Relaxed point defects in Be2GeSiAs4 (Pc)

Each is one defect in a periodic cell, named by the atoms that it adds and removes. Nearby atoms may have rearranged, and its site needn't be the most stable one. Unless it was free, the lattice is the bulk crystal's, which may come from another functional.

One interstitial H atom (As32Be16Ge8HSi8, charge +1), loosely relaxed in r2SCAN+rVV10:
65
Lattice="7.5584 -6.5392 0.0003 7.5584 6.5392 0.0003 0.0049 0 12.4137" pbc="T T T"
Ge 2.851 -2.205 0.01
Ge 10.429 -2.176 0.011
Be 6.598 -2.137 0.009
Be 8.507 1.101 0.02
Be 6.613 4.395 0.011
H 8.062 -5.261 1.179
As 6.487 -2.168 2.261
As 8.58 1.012 2.284
As 6.508 4.36 2.264
As 2.959 -2.144 2.432
As 10.535 -2.114 2.441
As 12.221 1.15 2.377
As 4.682 1.153 2.374
As 8.559 -5.512 2.597
Be 4.741 -3.277 3.127
Be 2.936 -0.042 3.103
Si 6.611 0.016 3.121
Be 10.407 0.009 3.123
Be 4.74 3.264 3.125
Ge 8.493 3.273 3.142
Ge 8.488 -3.145 3.199
Si 14.069 -0.038 3.201
As 4.841 -3.284 5.354
As 2.756 -0.079 5.357
As 10.318 -0.077 5.36
As 4.849 3.255 5.357
As 6.684 0.047 5.479
As 14.216 0.028 5.537
As 8.38 3.325 5.55
As 8.376 -3.19 5.596
Be 6.581 -4.383 6.221
Si 4.736 -1.086 6.193
Be 8.494 -1.066 6.246
Si 12.259 -1.099 6.226
Be 6.593 2.149 6.218
Ge 2.854 2.191 6.219
Ge 10.406 2.186 6.226
Be 8.493 5.439 6.232
As 6.494 -4.347 8.468
As 8.585 -0.977 8.499
As 6.501 2.19 8.468
As 8.585 5.535 8.493
As 4.674 -1.128 8.575
As 12.211 -1.136 8.599
As 2.963 2.129 8.646
As 10.52 2.131 8.651
Ge 8.496 -3.255 9.297
Be 4.741 -3.249 9.319
Be 2.868 0.004 9.307
Si 6.608 0.01 9.32
Be 10.42 0.016 9.338
Si 14.159 -0.004 9.286
Be 4.747 3.283 9.322
Ge 8.496 3.263 9.33
As 4.859 -3.249 11.558
As 14.241 -0.058 11.648
As 2.834 0.056 11.551
As 10.336 0.092 11.573
As 4.864 3.292 11.558
As 8.393 -3.275 11.716
As 6.704 -0.034 11.683
As 8.385 3.216 11.744
Be 8.542 -5.438 12.066
Si 4.768 1.101 12.409
Si 12.308 1.092 12.4

One interstitial H atom (As32Be16Ge8HSi8, charge -1), loosely relaxed in r2SCAN+rVV10:
65
Lattice="7.5584 -6.5392 0.0003 7.5584 6.5392 0.0003 0.0049 0 12.4137" pbc="T T T"
Be 8.522 -5.431 0.012
As 6.521 -2.184 2.23
As 8.574 1.015 2.248
As 6.516 4.378 2.233
As 8.578 -5.543 2.271
As 4.668 1.117 2.345
As 2.968 -2.136 2.418
As 10.532 -2.125 2.422
As 12.242 1.136 2.352
Be 4.754 -3.283 3.091
Ge 8.509 -3.276 3.112
Be 2.848 -0.017 3.101
Si 6.611 -0.001 3.085
Be 10.415 0.015 3.07
Be 4.765 3.246 3.065
Ge 8.488 3.279 3.108
Si 14.164 0.005 3.16
As 4.876 -3.294 5.33
As 2.722 -0.128 5.332
As 10.263 -0.026 5.282
As 4.897 3.184 5.282
As 6.67 0.011 5.446
As 8.401 -3.238 5.519
As 14.085 -0.046 5.496
As 8.371 3.335 5.522
Be 6.614 -4.458 6.167
Si 4.71 -1.1 6.157
Be 8.494 -1.095 6.173
Be 6.62 2.113 6.178
Ge 2.888 2.15 6.16
Ge 10.413 2.201 6.169
Be 8.412 5.462 6.183
Si 11.926 -1.325 6.343
H 10.725 -2.064 6.956
As 6.539 -4.348 8.433
As 8.618 -0.987 8.446
As 6.52 2.184 8.437
As 4.694 -1.133 8.549
As 8.605 5.54 8.455
As 2.998 2.111 8.603
As 10.542 2.13 8.604
As 12.286 -1.111 8.657
Be 4.773 -3.256 9.281
Ge 8.54 -3.265 9.281
Be 2.884 -0.002 9.297
Si 6.637 -0.003 9.282
Be 10.449 0.011 9.319
Si 14.22 0.023 9.319
Be 4.765 3.286 9.316
Ge 8.518 3.271 9.295
As 4.873 -3.248 11.526
As 2.781 0.084 11.538
As 4.872 3.283 11.549
As 6.708 -0.039 11.648
As 10.342 0.101 11.554
As 8.414 -3.315 11.707
As 14.285 -0.022 11.676
As 8.402 3.227 11.713
Ge 2.875 -2.183 12.402
Ge 10.434 -2.173 12.407
Be 6.63 -2.145 12.39
Si 4.753 1.079 12.379
Be 8.509 1.109 12.404
Si 12.322 1.096 12.388
Be 6.628 4.407 12.4

One interstitial H atom (As32Be16Ge8HSi8, atomic moments summing to 0.6 μB), loosely relaxed in r2SCAN+rVV10:
65
Lattice="7.5584 -6.5392 0.0003 7.5584 6.5392 0.0003 0.0049 0 12.4137" pbc="T T T"
Be 8.523 -5.436 0.015
As 6.513 -2.187 2.225
As 8.571 1.016 2.244
As 6.51 4.371 2.223
As 8.578 -5.54 2.271
As 4.663 1.12 2.341
As 12.237 1.139 2.349
As 2.967 -2.131 2.405
As 10.528 -2.121 2.419
Be 4.748 -3.274 3.091
Ge 8.503 -3.265 3.105
Be 2.849 -0.009 3.099
Si 6.608 0.004 3.077
Be 10.411 0.026 3.068
Si 14.159 0.004 3.145
Be 4.759 3.254 3.066
Ge 8.49 3.29 3.097
As 4.869 -3.301 5.324
As 2.724 -0.129 5.323
As 10.252 -0.033 5.277
As 4.9 3.174 5.275
As 6.666 0.012 5.437
As 8.384 -3.256 5.511
As 14.103 -0.05 5.49
As 8.374 3.33 5.51
Be 6.593 -4.442 6.2
Si 4.709 -1.094 6.163
Be 8.487 -1.083 6.184
Be 6.624 2.129 6.196
Ge 2.885 2.16 6.165
Ge 10.411 2.204 6.177
Be 8.423 5.471 6.192
Si 11.922 -1.312 6.352
H 10.737 -2.083 6.95
As 6.542 -4.344 8.446
As 8.627 -0.991 8.446
As 6.525 2.18 8.441
As 4.694 -1.134 8.548
As 8.609 5.538 8.453
As 3.005 2.115 8.6
As 10.546 2.128 8.605
As 12.293 -1.111 8.666
Be 4.774 -3.26 9.29
Ge 8.547 -3.27 9.29
Be 2.885 -0.008 9.301
Si 6.642 -0.011 9.282
Be 10.453 0.003 9.328
Si 14.227 0.02 9.325
Be 4.775 3.276 9.324
Ge 8.523 3.264 9.297
As 4.874 -3.249 11.527
As 2.779 0.085 11.537
As 6.71 -0.041 11.647
As 10.341 0.101 11.557
As 4.873 3.283 11.551
As 8.414 -3.317 11.71
As 14.284 -0.023 11.679
As 8.401 3.224 11.71
Ge 2.874 -2.186 12.391
Ge 10.435 -2.176 12.405
Be 6.631 -2.147 12.389
Si 4.753 1.076 12.375
Be 8.509 1.107 12.402
Si 12.322 1.094 12.386
Be 6.63 4.404 12.395
